Relaxed surfaces of Mg3Hg2Se5 (C2)

Miller indices refer to the conventional cell with roughly a = 13.4 Å, b = 6.0 Å, c = 9.5 Å, beta = 135.0°. A slab's termination, or an adsorbate's site, needn't be the most stable one. Unless it was free, the lattice is the bulk crystal's, which may come from another functional.

A (22-3) slab (10 Hg, 15 Mg and 25 Se atoms), relaxed in r2SCAN+rVV10 with the first 10 atoms held:
50
Lattice="7.3814 0 0 2.5351 17.3308 0 0 0 22.9553" pbc="T T F"
Se 3.745 2.53 11.402
Se 3.709 13.033 11.408
Hg 1.254 3.479 11.467
Se 1.254 6.149 11.477
Mg 6.192 6.909 11.458
Se 6.236 9.471 11.534
Hg 3.725 10.372 11.489
Mg 8.671 13.867 11.459
Mg 6.232 17.305 11.486
Se 8.641 16.428 11.553
Se 8.784 16.44 6.936
Se 6.22 9.603 6.957
Se 3.794 2.733 7.107
Se 1.435 6.052 7.129
Se 3.833 13.017 7.162
Hg 4.054 0.252 7.731
Mg 1.537 3.618 7.719
Hg 6.572 7.151 7.723
Mg 4.03 10.597 7.706
Mg 9.001 14.041 7.668
Hg 7.313 10.346 9.227
Hg 9.816 17.166 9.236
Se 7.319 2.544 9.319
Mg 4.927 3.46 9.279
Mg 2.486 6.876 9.305
Se 2.482 9.441 9.31
Mg 4.99 13.826 9.273
Se 4.908 6.025 9.435
Se 7.432 13.045 9.367
Se 5.002 16.383 9.442
Se 4.896 6.063 13.504
Se 7.436 12.946 13.494
Se 7.364 2.557 13.625
Mg 2.48 6.908 13.65
Se 4.975 16.509 13.582
Mg 2.536 17.323 13.637
Se 2.426 9.485 13.662
Mg 7.406 10.396 13.671
Hg 4.887 13.8 13.715
Hg 4.785 3.39 13.751
Hg 6.579 7.219 15.171
Mg 4.016 10.622 15.238
Hg 9.01 14.158 15.201
Mg 3.982 0.225 15.272
Mg 1.537 3.665 15.258
Se 1.423 6.096 15.822
Se 6.259 9.696 15.833
Se 8.78 16.64 15.828
Se 3.689 2.608 15.995
Se 3.832 13.019 15.983

A (42-1) slab (10 Hg, 15 Mg and 25 Se atoms), relaxed in r2SCAN+rVV10 with the first 10 atoms held:
50
Lattice="7.3376 0 0 2.3563 17.3671 0 0 0 22.9862" pbc="T T F"
Se 6.08 14.696 11.418
Se 1.149 0.804 11.492
Hg 1.182 3.471 11.482
Se 6.004 4.366 11.497
Mg 6.062 6.93 11.486
Mg 3.624 10.4 11.475
Se 8.574 11.334 11.484
Mg 8.507 13.893 11.493
Hg 6.042 17.361 11.508
Se 3.668 7.843 11.568
Se 3.602 7.814 6.971
Se 8.451 11.19 6.954
Se 1.038 0.855 7.114
Se 5.881 14.642 7.093
Se 6.01 4.305 7.159
Mg 0.879 3.286 7.701
Mg 5.763 6.729 7.653
Mg 3.318 10.203 7.662
Hg 8.155 13.639 7.772
Hg 5.621 17.116 7.78
Hg 2.54 7.047 9.249
Hg 7.375 10.445 9.239
Mg 0.019 0.003 9.281
Mg 4.902 3.505 9.3
Se 2.486 4.346 9.316
Mg 4.826 13.866 9.298
Se 4.978 0.941 9.38
Se 7.271 7.77 9.385
Se 4.794 11.298 9.378
Se 2.441 14.807 9.46
Se 7.343 7.797 13.523
Se 2.521 4.396 13.599
Se 4.823 11.25 13.585
Se 2.323 14.759 13.606
Se 4.964 0.898 13.683
Mg 4.909 3.467 13.67
Mg 2.416 6.962 13.689
Hg 4.909 13.929 13.738
Mg 2.377 17.324 13.675
Hg 7.403 10.467 13.783
Hg 0.853 3.152 15.199
Hg 5.658 6.68 15.202
Mg 3.304 10.22 15.308
Mg 8.174 13.657 15.315
Mg 5.751 17.11 15.269
Se 1.15 0.67 15.841
Se 5.948 4.209 15.894
Se 3.432 7.788 15.879
Se 8.482 11.279 16.029
Se 6.006 14.723 15.983

A (001) slab (8 Hg, 12 Mg and 20 Se atoms), relaxed in r2SCAN+rVV10 with the first 14 atoms held:
40
Lattice="7.3814 0 0 2.4824 10.9839 0 0 0 27.7064" pbc="T T F"
Mg 1.246 3.849 11.826
Mg 6.178 9.341 11.826
Se 6.207 4.418 12.437
Se 3.758 9.91 12.437
Hg 4.929 2.191 13.162
Hg 2.48 7.683 13.162
Se 2.438 2.844 13.853
Se 7.37 8.336 13.853
Hg 1.259 0.554 14.544
Hg 6.191 6.046 14.544
Se 6.13 1.091 15.269
Se 3.68 6.583 15.269
Mg 2.487 4.403 15.88
Mg 7.418 9.895 15.88
Se 1.566 5.6 6.967
Hg 7.069 4.378 7.909
Se 2.268 9.554 8.347
Se 4.648 3.991 8.398
Mg 8.737 7.151 8.87
Hg 4.408 8.553 8.904
Mg 3.671 2.053 9.609
Se 1.205 2.252 9.835
Se 6.344 7.503 10.009
Mg 0.044 0.097 10.46
Mg 4.835 5.388 10.505
Se 4.948 0.459 11.089
Se 2.415 6.064 11.062
Se 7.449 4.94 16.591
Se 4.999 10.459 16.677
Mg 6.122 2.838 17.22
Mg 3.819 8.197 17.222
Se 8.604 8.463 17.707
Se 3.771 3.46 17.875
Mg 2.226 1.566 18.131
Mg 7.197 6.321 18.804
Hg 9.172 10.645 18.75
Se 5.003 7.529 19.348
Se 7.414 1.93 19.354
Hg 3.101 6 19.873
Se 8.366 5.034 20.592
